Relaxed structures: Im-3m Li(110) on P-6m2 LiPd(10-11)

8 cells of Li(110) on 5 of LiPd(10-11), with [1-1-2] along [4-51-3]; the film is strained by −0.7% and −2.9% in the plane and +0.8% along its normal. The learned potential PET-MAD placed the film on the substrate, for up to three pairs of terminations. DFT then relaxed up to 6 Å on each side of the interface, with the rest of the substrate held and the rest of the film rigid, and the same atoms of each slab alone.

The interface (Li70Pd30), relaxed in r2SCAN+rVV10:
100
Lattice="-6.9005 -4.7697 0 6.9005 -4.7697 0 0 0 35.84" pbc="T T F"
Li -4.136 -6.146 6.845
Li -1.376 -6.146 6.845
Li 1.384 -6.146 6.845
Li 4.144 -6.146 6.845
Pd -5.514 -3.914 6.848
Pd -2.754 -3.914 6.848
Pd 0.006 -3.914 6.848
Pd 2.766 -3.914 6.848
Pd 5.527 -3.914 6.848
Li 0.004 -1.377 6.845
Pd -2.757 -7.419 8.815
Pd 0.003 -7.419 8.815
Pd 2.764 -7.419 8.815
Pd -1.377 -2.649 8.815
Pd 1.383 -2.649 8.815
Li -5.522 -4.889 9.079
Li -2.762 -4.889 9.079
Li -0.002 -4.889 9.079
Li 2.759 -4.889 9.079
Li 5.519 -4.889 9.079
Pd -4.139 -6.212 10.859
Pd -1.379 -6.212 10.859
Pd 1.382 -6.212 10.859
Pd 4.142 -6.212 10.859
Pd 0.002 -1.442 10.859
Li -0.001 -8.401 11.162
Li -4.141 -3.631 11.162
Li -1.381 -3.632 11.162
Li 1.379 -3.631 11.162
Li 4.139 -3.632 11.162
Pd -5.526 -4.982 12.919
Pd -2.766 -4.992 12.909
Pd 0.005 -4.992 12.909
Pd 2.766 -4.981 12.92
Pd 5.521 -4.973 12.919
Li -1.382 -7.183 13.219
Li 1.376 -7.184 13.214
Li -2.765 -2.412 13.214
Li 0.003 -2.413 13.216
Li 2.759 -2.415 13.215
Pd -1.381 -3.781 14.938
Pd 0.002 -8.512 14.991
Pd -4.145 -3.763 14.964
Pd 1.386 -3.765 14.968
Pd 4.139 -3.743 14.99
Li -2.758 -5.996 15.282
Li 0.01 -5.995 15.283
Li 2.756 -5.975 15.285
Li -1.379 -1.2 15.255
Li 1.389 -1.205 15.283
Pd -2.748 -2.561 17.015
Pd -0.008 -2.558 17.011
Pd -1.377 -7.307 17.149
Pd 1.4 -7.309 17.135
Pd 2.746 -2.538 17.136
Li -1.364 -4.772 17.246
Li 0.001 -9.508 17.263
Li -4.099 -4.74 17.264
Li 1.364 -4.736 17.279
Li 4.159 -4.739 17.261
Li 0.917 -1.557 19.147
Li 3.244 -6.316 19.156
Li -2.865 -6.232 19.206
Li 0.132 -6.245 19.212
Li -1.375 -3.054 19.214
Li 5.532 -3.902 19.486
Li -5.044 -3.686 19.466
Li 2.338 -3.673 19.478
Li -3.07 -3.769 21.719
Li 0.334 -3.774 21.711
Li -1.366 -1.302 21.674
Li -1.372 -6.155 21.797
Li -4.805 -6.108 21.783
Li 2.073 -6.106 21.786
Li 0.367 -8.503 21.885
Li 3.805 -3.737 21.895
Li -1.366 -8.548 24.186
Li -3.091 -6.164 24.186
Li 0.359 -6.164 24.186
Li 3.81 -6.164 24.186
Li -4.816 -3.779 24.186
Li -1.366 -3.779 24.186
Li 2.084 -3.779 24.186
Li 0.359 -1.394 24.186
Li 0.36 -8.56 26.612
Li -4.816 -6.175 26.612
Li -1.365 -6.175 26.612
Li 2.085 -6.175 26.612
Li -3.09 -3.79 26.612
Li 0.36 -3.79 26.612
Li 3.81 -3.79 26.612
Li -1.365 -1.405 26.612
Li -1.368 -8.546 28.983
Li -3.093 -6.161 28.983
Li 0.357 -6.161 28.983
Li 3.808 -6.161 28.983
Li -4.818 -3.776 28.983
Li -1.368 -3.776 28.983
Li 2.082 -3.776 28.983
Li 0.357 -1.391 28.983

The strained slab of Im-3m Li(110) alone (Li40), relaxed in r2SCAN+rVV10:
40
Lattice="-6.9005 -4.7697 0 6.9005 -4.7697 0 0 0 23.04" pbc="T T F"
Li -1.365 -8.568 6.725
Li -3.09 -6.183 6.725
Li 0.36 -6.183 6.725
Li 3.81 -6.183 6.725
Li -4.816 -3.798 6.725
Li -1.365 -3.798 6.725
Li 2.085 -3.798 6.725
Li 0.36 -1.413 6.725
Li 0.362 -8.579 9.095
Li -4.813 -6.194 9.095
Li -1.363 -6.194 9.095
Li 2.088 -6.194 9.095
Li -3.088 -3.81 9.095
Li 0.362 -3.809 9.095
Li 3.813 -3.809 9.095
Li -1.363 -1.425 9.095
Li -1.363 -8.572 11.517
Li -3.088 -6.187 11.517
Li 0.362 -6.187 11.517
Li 3.812 -6.187 11.517
Li -4.813 -3.802 11.517
Li -1.363 -3.802 11.517
Li 2.087 -3.802 11.517
Li 0.362 -1.417 11.517
Li 0.363 -8.583 13.944
Li -4.813 -6.198 13.944
Li -1.363 -6.198 13.944
Li 2.088 -6.198 13.944
Li -3.088 -3.813 13.944
Li 0.363 -3.814 13.944
Li 3.813 -3.813 13.944
Li -1.363 -1.429 13.944
Li -1.365 -8.569 16.315
Li -3.09 -6.184 16.315
Li 0.36 -6.184 16.315
Li 3.81 -6.184 16.315
Li -4.815 -3.799 16.315
Li -1.365 -3.799 16.315
Li 2.085 -3.799 16.315
Li 0.36 -1.414 16.315
